Relaxed structures: F-43m ZnTe(110) on Pm-3m CsPbCl3(100)

6 cells of ZnTe(110) on 5 of CsPbCl3(100), with [1-10] along [012]; the film is strained by +3.4% and −2.6% in the plane and −0.8% along its normal. The learned potential PET-MAD placed the film on the substrate, for up to three pairs of terminations. DFT then relaxed up to 6 Å on each side of the interface, with the rest of the substrate held and the rest of the film rigid, and the same atoms of each slab alone.

The interface (60 Cl, 20 Cs, 20 Pb, 54 Te and 54 Zn atoms), relaxed in r2SCAN+rVV10:
208
Lattice="5.6251 11.2503 0 -11.2503 5.6251 0 0 0 53.76" pbc="T T F"
Cl -2.85 2.801 7.027
Cl -8.475 8.427 7.027
Cl -2.85 8.427 7.027
Cl 2.775 8.427 7.027
Cl -2.85 14.052 7.027
Cs -5.633 5.624 7.572
Cs -0.008 5.624 7.572
Cs -5.633 11.249 7.572
Cs -0.008 11.249 7.572
Cs 5.617 11.249 7.572
Pb -2.825 2.815 9.798
Pb -8.45 8.44 9.798
Pb -2.825 8.44 9.798
Pb 2.801 8.44 9.798
Pb -2.825 14.065 9.798
Cl -0.009 2.798 9.936
Cl -8.457 5.627 9.931
Cl -2.832 5.626 9.931
Cl 2.793 5.627 9.931
Cl -5.634 8.424 9.936
Cl -0.009 8.424 9.936
Cl -2.832 11.252 9.931
Cl 2.793 11.252 9.931
Cl -5.634 14.049 9.936
Cl -0.009 14.049 9.936
Cs 0 0 12.723
Cl -2.813 2.813 12.723
Cs -5.625 5.625 12.723
Cs 0 5.625 12.723
Cl -8.438 8.438 12.723
Cl -2.813 8.438 12.723
Cl 2.813 8.438 12.723
Cs -5.625 11.25 12.723
Cs 0 11.25 12.723
Cl -2.813 14.063 12.723
Cl -5.625 2.813 15.536
Pb -2.813 2.813 15.536
Cl 0 2.813 15.536
Cl -8.438 5.625 15.536
Cl -2.813 5.625 15.536
Cl 2.813 5.625 15.536
Pb -8.438 8.438 15.536
Cl -5.625 8.438 15.536
Pb -2.813 8.438 15.536
Cl 0 8.438 15.536
Pb 2.813 8.438 15.536
Cl -2.813 11.25 15.536
Cl 2.813 11.25 15.536
Cl -5.625 14.063 15.536
Pb -2.813 14.063 15.536
Cs 0 0 18.348
Cl -2.813 2.813 18.348
Cs -5.625 5.625 18.348
Cs 0 5.625 18.348
Cl -8.438 8.438 18.348
Cl -2.813 8.438 18.348
Cl 2.813 8.438 18.348
Cs -5.625 11.25 18.348
Cs 0 11.25 18.348
Cl -2.813 14.063 18.348
Cl -5.625 2.813 21.161
Pb -2.813 2.813 21.161
Cl 0 2.813 21.161
Cl -8.438 5.625 21.161
Cl -2.813 5.625 21.161
Cl 2.813 5.625 21.161
Pb -8.438 8.438 21.161
Cl -5.625 8.438 21.161
Pb -2.813 8.438 21.161
Cl 0 8.438 21.161
Pb 2.813 8.438 21.161
Cl -2.813 11.25 21.161
Cl 2.813 11.25 21.161
Cl -5.625 14.063 21.161
Pb -2.813 14.063 21.161
Cs -5.601 5.623 23.578
Cs -0.02 11.198 23.697
Cs -0.054 5.859 23.848
Cs -5.599 16.833 23.771
Cl -8.177 7.854 23.9
Cs -5.395 11.359 23.857
Cl -2.755 2.049 24.018
Cl -2.796 8.541 24.004
Cl 2.487 8.803 23.983
Cl -2.901 14.592 24.062
Cl -5.604 2.85 25.678
Cl -2.915 5.416 25.684
Cl -8.364 11.258 25.674
Cl 0.018 2.848 26.02
Cl -2.634 11.428 26.023
Cl -5.643 14.097 26.148
Pb -2.888 2.926 26.547
Pb -8.548 8.631 26.569
Pb -2.506 14.107 26.719
Pb 2.936 8.228 26.793
Pb -2.867 8.676 27.003
Cl -0.104 7.311 27.447
Cl 1.937 11.003 27.445
Cl -7.638 5.84 27.503
Cl -5.606 9.504 27.581
Te -5.411 16.624 29.273
Te -3.414 6.345 29.381
Te 0.18 13.82 29.39
Te -1.525 10.035 29.495
Zn 0.814 11.28 29.469
Te -7.145 12.704 29.517
Zn -8.663 6.397 29.597
Zn -1.032 7.451 29.647
Te -9.027 9.02 29.596
Zn -6.664 10.119 29.626
Zn -3.332 3.868 30.037
Zn -5.139 14.219 30.024
Zn 4.631 11.559 31.518
Te -1.521 2.926 31.619
Te -7.104 5.766 31.618
Zn -4.726 6.933 31.584
Zn 2.739 7.864 31.621
Te 2.235 10.453 31.554
Zn -2.881 10.675 31.629
Te -3.356 13.277 31.646
Zn -0.989 14.448 31.648
Zn 0.825 4.125 31.686
Te 0.397 6.693 31.666
Te -5.212 9.504 31.686
Zn -8.507 6.445 33.743
Zn 0.888 11.13 33.728
Te -5.267 16.57 33.729
Zn -2.897 3.643 33.778
Te -3.38 6.226 33.756
Zn -1.034 7.406 33.771
Te -9.002 9.034 33.782
Te -1.489 9.995 33.767
Zn -6.655 10.224 33.773
Te -7.123 12.811 33.767
Te 0.379 13.716 33.772
Zn -4.769 13.987 33.779
Te -1.5 2.954 35.893
Zn 0.859 4.118 35.893
Te -7.125 5.767 35.893
Te 0.375 6.704 35.893
Zn -4.766 6.93 35.893
Zn 2.734 7.868 35.893
Te -5.25 9.517 35.893
Te 2.25 10.454 35.893
Zn -2.891 10.68 35.893
Zn 4.609 11.618 35.893
Te -3.375 13.267 35.893
Zn -1.016 14.43 35.893
Zn -2.891 3.649 38.028
Te -3.375 6.236 38.027
Zn -8.516 6.462 38.028
Zn -1.016 7.399 38.028
Te -9 9.048 38.027
Te -1.5 9.986 38.027
Zn -6.641 10.212 38.028
Zn 0.859 11.149 38.028
Te -7.125 12.798 38.027
Te 0.375 13.736 38.027
Zn -4.766 13.962 38.028
Te -5.25 16.548 38.027
Te -1.5 2.954 40.161
Zn 0.859 4.118 40.162
Te -7.125 5.767 40.161
Te 0.375 6.704 40.161
Zn -4.766 6.93 40.162
Zn 2.734 7.868 40.162
Te -5.25 9.517 40.161
Te 2.25 10.454 40.161
Zn -2.891 10.68 40.162
Zn 4.609 11.618 40.162
Te -3.375 13.267 40.161
Zn -1.016 14.43 40.162
Zn -2.903 3.658 42.267
Te -3.393 6.247 42.312
Zn -8.529 6.47 42.267
Zn -1.028 7.408 42.267
Te -9.018 9.059 42.312
Te -1.518 9.997 42.312
Zn -6.654 10.22 42.267
Zn 0.847 11.158 42.267
Te -7.144 12.809 42.312
Te 0.357 13.747 42.312
Zn -4.779 13.97 42.267
Te -5.268 16.559 42.312
Te -1.493 2.958 44.398
Te -7.118 5.771 44.398
Te 0.382 6.708 44.398
Te -5.243 9.521 44.398
Te 2.257 10.458 44.398
Te -3.368 13.271 44.398
Zn 0.874 4.118 44.503
Zn -4.752 6.931 44.503
Zn 2.748 7.868 44.503
Zn -2.877 10.681 44.503
Zn 4.624 11.619 44.503
Zn -1.002 14.431 44.503
Zn -3.318 3.871 45.983
Zn -8.944 6.683 45.983
Zn -1.443 7.621 45.983
Zn -7.068 10.433 45.983
Zn 0.432 11.371 45.983
Zn -5.193 14.183 45.983
Te -3.513 6.313 46.733
Te -9.138 9.125 46.733
Te -1.638 10.063 46.733
Te -7.263 12.875 46.733
Te 0.237 13.813 46.733
Te -5.388 16.625 46.733

The strained slab of F-43m ZnTe(110) alone (54 Te and 54 Zn atoms), relaxed in r2SCAN+rVV10:
108
Lattice="5.6251 11.2503 0 -11.2503 5.6251 0 0 0 30.72" pbc="T T F"
Te -3.508 6.312 6.657
Te -9.133 9.126 6.657
Te -1.632 10.063 6.657
Te -7.258 12.874 6.656
Te 0.242 13.812 6.656
Te -5.382 16.625 6.658
Zn -3.314 3.87 7.404
Zn -8.938 6.683 7.404
Zn -1.438 7.62 7.404
Zn -7.063 10.432 7.404
Zn 0.437 11.37 7.404
Zn -5.189 14.183 7.405
Zn 0.876 4.119 8.886
Zn -4.75 6.931 8.885
Zn 2.751 7.868 8.885
Zn -2.875 10.681 8.885
Zn 4.626 11.619 8.886
Zn -0.999 14.432 8.885
Te -1.491 2.959 8.991
Te -7.117 5.771 8.99
Te 0.383 6.709 8.99
Te -5.242 9.521 8.99
Te 2.259 10.458 8.99
Te -3.366 13.272 8.991
Zn -2.902 3.658 11.119
Te -3.391 6.248 11.078
Zn -8.527 6.47 11.119
Zn -1.026 7.409 11.118
Te -9.015 9.059 11.079
Te -1.516 9.997 11.078
Zn -6.651 10.221 11.118
Zn 0.849 11.158 11.118
Te -7.141 12.81 11.078
Te 0.359 13.747 11.078
Zn -4.776 13.971 11.119
Te -5.266 16.559 11.079
Te -1.5 2.956 13.224
Zn 0.859 4.119 13.225
Te -7.125 5.768 13.224
Te 0.375 6.706 13.224
Zn -4.766 6.932 13.225
Zn 2.734 7.869 13.225
Te -5.25 9.518 13.224
Te 2.25 10.456 13.224
Zn -2.891 10.682 13.225
Zn 4.61 11.619 13.225
Te -3.375 13.268 13.224
Zn -1.016 14.432 13.225
Zn -2.891 3.65 15.359
Te -3.375 6.237 15.359
Zn -8.516 6.463 15.359
Zn -1.016 7.401 15.359
Te -9 9.049 15.359
Te -1.5 9.987 15.359
Zn -6.641 10.213 15.359
Zn 0.859 11.151 15.359
Te -7.125 12.8 15.359
Te 0.375 13.737 15.359
Zn -4.766 13.963 15.359
Te -5.25 16.55 15.359
Te -1.5 2.956 17.493
Zn 0.859 4.119 17.494
Te -7.125 5.768 17.493
Te 0.375 6.706 17.493
Zn -4.766 6.932 17.494
Zn 2.734 7.869 17.494
Te -5.25 9.518 17.493
Te 2.25 10.456 17.493
Zn -2.891 10.682 17.494
Zn 4.61 11.619 17.494
Te -3.375 13.268 17.493
Zn -1.016 14.432 17.494
Zn -2.903 3.659 19.599
Te -3.393 6.248 19.644
Zn -8.528 6.472 19.599
Zn -1.028 7.409 19.599
Te -9.018 9.061 19.644
Te -1.518 9.998 19.644
Zn -6.653 10.222 19.599
Zn 0.847 11.159 19.599
Te -7.143 12.811 19.644
Te 0.357 13.748 19.644
Zn -4.778 13.972 19.599
Te -5.268 16.561 19.644
Te -1.493 2.959 21.73
Te -7.118 5.772 21.73
Te 0.382 6.71 21.73
Te -5.243 9.522 21.73
Te 2.257 10.46 21.73
Te -3.368 13.272 21.73
Zn 0.874 4.12 21.835
Zn -4.752 6.932 21.835
Zn 2.749 7.87 21.835
Zn -2.877 10.682 21.835
Zn 4.624 11.62 21.835
Zn -1.002 14.433 21.835
Zn -3.318 3.872 23.315
Zn -8.943 6.685 23.315
Zn -1.443 7.622 23.315
Zn -7.068 10.435 23.315
Zn 0.432 11.372 23.315
Zn -5.193 14.185 23.315
Te -3.513 6.314 24.064
Te -9.138 9.127 24.064
Te -1.638 10.064 24.064
Te -7.263 12.877 24.064
Te 0.237 13.814 24.064
Te -5.388 16.627 24.064

The interface (60 Cl, 20 Cs, 20 Pb, 54 Te and 54 Zn atoms), relaxed in r2SCAN+rVV10:
208
Lattice="5.6251 11.2503 0 -11.2503 5.6251 0 0 0 53.76" pbc="T T F"
Pb -2.824 2.806 7.17
Pb -8.449 8.431 7.17
Pb -2.824 8.431 7.17
Pb 2.801 8.431 7.17
Pb -2.824 14.056 7.17
Cl -0.003 2.8 7.563
Cl -8.445 5.62 7.563
Cl -2.82 5.62 7.563
Cl 2.805 5.62 7.563
Cl -5.628 8.426 7.563
Cl -0.003 8.426 7.563
Cl -2.82 11.245 7.563
Cl 2.805 11.245 7.563
Cl -5.628 14.051 7.563
Cl -0.003 14.051 7.563
Cl -2.815 2.803 9.845
Cl -8.44 8.428 9.845
Cl -2.815 8.428 9.845
Cl 2.81 8.428 9.845
Cl -2.815 14.053 9.845
Cs -5.627 5.618 9.892
Cs -0.002 5.618 9.892
Cs -5.627 11.243 9.892
Cs -0.002 11.243 9.892
Cs -5.627 16.868 9.892
Cl -5.625 2.813 12.716
Pb -2.813 2.813 12.716
Cl 0 2.813 12.716
Cl -8.438 5.625 12.716
Cl -2.813 5.625 12.716
Cl 2.813 5.625 12.716
Pb -8.438 8.438 12.716
Cl -5.625 8.438 12.716
Pb -2.813 8.438 12.716
Cl 0 8.438 12.716
Pb 2.813 8.438 12.716
Cl -2.813 11.25 12.716
Cl 2.813 11.25 12.716
Cl -5.625 14.063 12.716
Pb -2.813 14.063 12.716
Cs 0 0 15.528
Cl -2.813 2.813 15.528
Cs -5.625 5.625 15.528
Cs 0 5.625 15.528
Cl -8.438 8.438 15.528
Cl -2.813 8.438 15.528
Cl 2.813 8.438 15.528
Cs -5.625 11.25 15.528
Cs 0 11.25 15.528
Cl -2.813 14.063 15.528
Cl -5.625 2.813 18.341
Pb -2.813 2.813 18.341
Cl 0 2.813 18.341
Cl -8.438 5.625 18.341
Cl -2.813 5.625 18.341
Cl 2.813 5.625 18.341
Pb -8.438 8.438 18.341
Cl -5.625 8.438 18.341
Pb -2.813 8.438 18.341
Cl 0 8.438 18.341
Pb 2.813 8.438 18.341
Cl -2.813 11.25 18.341
Cl 2.813 11.25 18.341
Cl -5.625 14.063 18.341
Pb -2.813 14.063 18.341
Cs 0 0 21.153
Cl -2.813 2.813 21.153
Cs -5.625 5.625 21.153
Cs 0 5.625 21.153
Cl -8.438 8.438 21.153
Cl -2.813 8.438 21.153
Cl 2.813 8.438 21.153
Cs -5.625 11.25 21.153
Cs 0 11.25 21.153
Cl -2.813 14.063 21.153
Cl -8.52 5.599 23.122
Cl 0.02 2.644 23.539
Cl 2.685 11.303 23.617
Cl -2.785 11.351 23.614
Cl -5.628 8.308 23.701
Cl 0.018 8.501 23.764
Cl -5.571 14.026 23.807
Pb -2.674 2.845 23.932
Cl -5.559 3.073 23.924
Pb -2.788 14.192 23.949
Cl -2.49 5.645 23.974
Pb -2.818 8.483 23.964
Pb 2.784 8.458 24.046
Pb -8.405 8.206 24.053
Cl 2.778 5.593 24.252
Cs -5.422 11.143 26.016
Cs 5.376 11.211 25.995
Cs -0.195 11.368 26.008
Cl -8.193 6.707 26.381
Cs -5.064 5.629 26.515
Cs 0.217 6.165 26.559
Cl -3.125 8.703 26.663
Cl 2.411 9.108 26.716
Cl -1.337 3.074 27.14
Cl -2.974 13.437 27.198
Te -4.494 2.335 29.152
Te -8.218 9.072 29.183
Te -6.327 12.757 29.244
Zn -2.134 3.451 29.345
Te -10.086 5.177 29.333
Te -2.548 6.045 29.331
Te -0.724 9.832 29.329
Zn -3.94 13.867 29.328
Zn -8.039 6.598 29.81
Zn 1.383 11.147 29.925
Zn -6.14 10.324 30.004
Zn -0.542 7.418 30.099
Te -0.624 2.781 31.421
Zn -5.745 2.988 31.37
Zn 1.742 3.927 31.426
Te -6.249 5.605 31.439
Te -2.503 13.131 31.428
Zn -0.076 0.212 31.5
Zn -3.874 6.717 31.476
Zn 3.692 7.742 31.456
Te -4.337 9.329 31.537
Zn -2.011 10.574 31.49
Te 1.335 6.532 31.578
Te 3.173 10.311 31.558
Te -4.382 2.36 33.581
Zn -1.985 3.474 33.582
Te -9.977 5.133 33.649
Te -2.488 6.068 33.633
Zn -7.617 6.292 33.617
Te -8.131 8.878 33.604
Te -0.621 9.843 33.63
Zn -5.771 10.046 33.646
Te -6.226 12.641 33.626
Zn -3.858 13.799 33.595
Zn -0.141 7.258 33.659
Zn 1.731 11.025 33.656
Zn -0.128 0.211 35.755
Te -0.612 2.797 35.755
Zn -5.753 3.023 35.755
Zn 1.747 3.961 35.755
Te -6.237 5.61 35.755
Te 1.263 6.547 35.755
Zn -3.878 6.773 35.755
Zn 3.622 7.711 35.755
Te -4.362 9.36 35.755
Te 3.138 10.297 35.755
Zn -2.003 10.523 35.755
Te -2.487 13.11 35.755
Te -4.362 2.328 37.889
Zn -2.003 3.492 37.89
Te -9.987 5.141 37.889
Te -2.487 6.079 37.889
Zn -7.628 6.304 37.89
Zn -0.128 7.242 37.89
Te -8.112 8.891 37.889
Te -0.612 9.829 37.889
Zn -5.753 10.055 37.89
Zn 1.747 10.992 37.89
Te -6.237 12.641 37.889
Zn -3.878 13.805 37.89
Zn -0.128 0.211 40.024
Te -0.612 2.797 40.024
Zn -5.753 3.023 40.024
Zn 1.747 3.961 40.024
Te -6.237 5.61 40.024
Te 1.263 6.547 40.024
Zn -3.878 6.773 40.024
Zn 3.622 7.711 40.024
Te -4.362 9.36 40.024
Te 3.138 10.297 40.024
Zn -2.003 10.523 40.024
Te -2.487 13.11 40.024
Zn -2.016 3.501 42.129
Zn -7.641 6.313 42.129
Zn -0.14 7.251 42.129
Zn -5.766 10.063 42.129
Zn 1.735 11.001 42.129
Zn -3.891 13.813 42.129
Te -4.38 2.34 42.175
Te -10.006 5.152 42.175
Te -2.505 6.09 42.175
Te -8.13 8.902 42.175
Te -0.63 9.84 42.175
Te -6.255 12.652 42.175
Te -0.605 2.801 44.26
Te -6.23 5.614 44.26
Te 1.27 6.551 44.26
Te -4.355 9.364 44.26
Te 3.145 10.301 44.26
Te -2.48 13.114 44.26
Zn -0.114 0.211 44.365
Zn -5.739 3.024 44.365
Zn 1.761 3.961 44.365
Zn -3.864 6.774 44.365
Zn 3.636 7.712 44.365
Zn -1.989 10.524 44.365
Zn -2.43 3.714 45.846
Zn -8.056 6.526 45.846
Zn -0.555 7.464 45.846
Zn -6.181 10.276 45.846
Zn 1.32 11.214 45.846
Zn -4.305 14.026 45.846
Te -4.5 2.406 46.595
Te -10.125 5.218 46.595
Te -2.625 6.156 46.595
Te -8.25 8.968 46.595
Te -0.75 9.906 46.595
Te -6.375 12.718 46.595
